Relaxed structures from a DFT study of F at the coincidence interface of Rh(111) with Ti-terminated TiN(111)

They can include metastable forms and reference structures, such as a clean host or a free molecule. Learned potentials proposed many of the starting structures, and made any amorphous part.

A slab (N39Rh96Ti52, net moment 10.9 μB), relaxed in r2SCAN with the first 42 atoms held:
187
Lattice="10.7495 0 0 -5.3747 9.3093 0 0 0 33.36" pbc="T T F"
N -0.822 3.368 12.535
N 2.042 4.051 12.544
N -2.903 5.515 12.544
N -0.008 6.21 12.513
N 2.861 6.926 12.535
N -2.062 8.337 12.535
N 0.837 9.066 12.544
N 9.095 0.505 12.559
N 1.25 1.18 12.559
N 4.157 1.887 12.59
N 7.029 2.67 12.59
N 4.915 4.766 12.59
N 5.756 7.637 12.559
Ti 10.742 0.004 13.714
Ti 2.906 0.68 13.732
Ti 5.868 1.401 13.734
Ti 8.7 2.19 13.732
Ti 0.792 2.842 13.739
Ti 3.639 3.526 13.734
Ti 6.594 4.394 13.734
Ti -1.244 5.057 13.727
Ti 1.609 5.716 13.727
Ti 4.495 6.453 13.732
Ti -3.324 7.202 13.739
Ti -0.388 7.858 13.727
Ti 2.509 8.586 13.739
Rh -0.04 1.537 15.825
Rh -0.008 6.21 15.833
Rh 4.056 8.519 15.825
Rh -4.039 8.576 15.825
Rh 8.003 1.464 15.874
Rh 2.625 1.646 15.874
Rh -1.332 3.81 15.857
Rh 1.386 3.95 15.861
Rh -2.662 6.133 15.861
Rh 5.472 6.212 15.874
Rh 2.733 6.264 15.857
Rh 1.253 8.548 15.861
Rh -1.425 8.557 15.857
Rh 5.28 1.582 15.988
Rh 6.731 3.795 15.988
Rh 4.089 3.945 15.988
Ti 10.741 0.005 6.501
Ti 2.887 0.72 6.504
Ti 5.78 1.437 6.507
Ti 8.674 2.154 6.504
Ti 0.82 2.867 6.503
Ti 3.713 3.585 6.507
Ti 6.606 4.301 6.507
Ti -1.249 5.015 6.502
Ti 1.647 5.734 6.502
Ti 4.538 6.449 6.504
Ti -3.318 7.165 6.502
Ti -0.423 7.883 6.502
Ti 2.473 8.6 6.503
N 4.541 0.244 7.634
N 7.434 0.963 7.633
N -0.42 1.676 7.63
N 2.476 2.389 7.633
N 5.367 3.107 7.636
N 8.26 3.824 7.634
N 0.407 4.538 7.629
N 3.3 5.255 7.633
N 6.19 5.971 7.633
N -1.663 6.688 7.628
N 1.233 7.406 7.629
N 4.125 8.121 7.63
N -3.729 8.835 7.63
Ti 9.088 0.485 8.842
Ti 1.235 1.196 8.842
Ti -0.836 3.348 8.842
Ti 2.059 4.058 8.842
Ti -2.905 5.497 8.842
Ti -0.008 6.211 8.836
Ti 2.886 6.924 8.842
Ti 5.778 7.642 8.842
Ti -2.072 8.36 8.842
Ti 0.823 9.077 8.842
Ti 4.13 1.914 8.851
Ti 7.02 2.633 8.851
Ti 4.952 4.776 8.851
N 10.742 0.004 10.096
N 2.89 0.716 10.098
N 5.783 1.44 10.106
N 8.677 2.158 10.098
N 0.825 2.866 10.093
N 3.715 3.581 10.106
N 6.603 4.302 10.106
N -1.249 5.017 10.088
N 1.646 5.733 10.088
N 4.534 6.449 10.098
N -3.321 7.162 10.093
N -0.421 7.882 10.088
N 2.472 8.604 10.093
Ti -0.411 1.681 11.343
Ti 4.117 8.126 11.343
Ti -3.729 8.825 11.343
Ti 4.551 0.238 11.36
Ti 7.446 0.971 11.36
Ti 2.477 2.375 11.36
Ti 5.367 3.107 11.387
Ti 8.26 3.836 11.36
Ti 0.413 4.539 11.351
Ti 3.289 5.249 11.36
Ti 6.178 5.977 11.36
Ti -1.665 6.681 11.351
Ti 1.229 7.411 11.352
Rh 1.329 0.795 18.114
Rh 6.672 0.758 18.149
Rh 9.39 0.765 18.114
Rh 0.009 3.122 18.119
Rh 2.682 3.153 18.148
Rh -1.328 5.418 18.138
Rh 6.75 5.411 18.149
Rh 1.339 5.462 18.137
Rh -2.689 7.74 18.12
Rh -0.033 7.751 18.137
Rh 2.659 7.769 18.119
Rh 5.386 7.762 18.114
Rh 3.984 0.774 18.155
Rh 5.368 3.107 18.191
Rh 8.081 3.075 18.154
Rh 4.04 5.473 18.155
Rh 2.665 -0.001 20.321
Rh 5.349 0.003 20.332
Rh 8.052 0.006 20.318
Rh 10.743 0.004 20.309
Rh -1.338 2.32 20.321
Rh 1.341 2.333 20.319
Rh 4.016 2.335 20.341
Rh 6.713 2.322 20.341
Rh 8.067 4.643 20.332
Rh 0.004 4.655 20.323
Rh 2.689 4.675 20.332
Rh 5.376 4.664 20.341
Rh -1.358 6.978 20.323
Rh 1.334 6.996 20.323
Rh 4.028 7.002 20.32
Rh 6.712 6.982 20.319
Rh -0.002 1.553 22.526
Rh 2.678 1.552 22.529
Rh 5.369 1.553 22.532
Rh 8.063 1.553 22.529
Rh -1.344 3.88 22.524
Rh 1.34 3.883 22.523
Rh 4.026 3.885 22.532
Rh 6.717 3.882 22.532
Rh -2.691 6.209 22.524
Rh -0.004 6.21 22.52
Rh 2.683 6.215 22.525
Rh 5.37 6.215 22.529
Rh -4.038 8.537 22.526
Rh -1.352 8.535 22.525
Rh 1.338 8.538 22.523
Rh 4.028 8.54 22.526
Rh 1.336 0.779 24.711
Rh 4.022 0.779 24.707
Rh 6.712 0.779 24.706
Rh 9.4 0.78 24.71
Rh -0.005 3.106 24.706
Rh 2.68 3.107 24.706
Rh 5.368 3.107 24.708
Rh 8.057 3.106 24.706
Rh -1.35 5.433 24.704
Rh 1.337 5.436 24.704
Rh 4.024 5.437 24.707
Rh 6.712 5.435 24.706
Rh -2.696 7.76 24.706
Rh -0.008 7.761 24.704
Rh 2.68 7.764 24.706
Rh 5.367 7.763 24.711
Rh -0.002 0.004 26.866
Rh 2.685 0.002 26.863
Rh 5.372 0.003 26.86
Rh 8.059 0.006 26.863
Rh -1.345 2.332 26.863
Rh 1.343 2.331 26.863
Rh 4.029 2.33 26.862
Rh 6.716 2.332 26.862
Rh -2.689 4.658 26.86
Rh -0.001 4.659 26.859
Rh 2.685 4.659 26.86
Rh 5.371 4.658 26.862
Rh -1.347 6.984 26.859
Rh 1.34 6.987 26.859
Rh 4.027 6.987 26.863
Rh 6.715 6.984 26.863
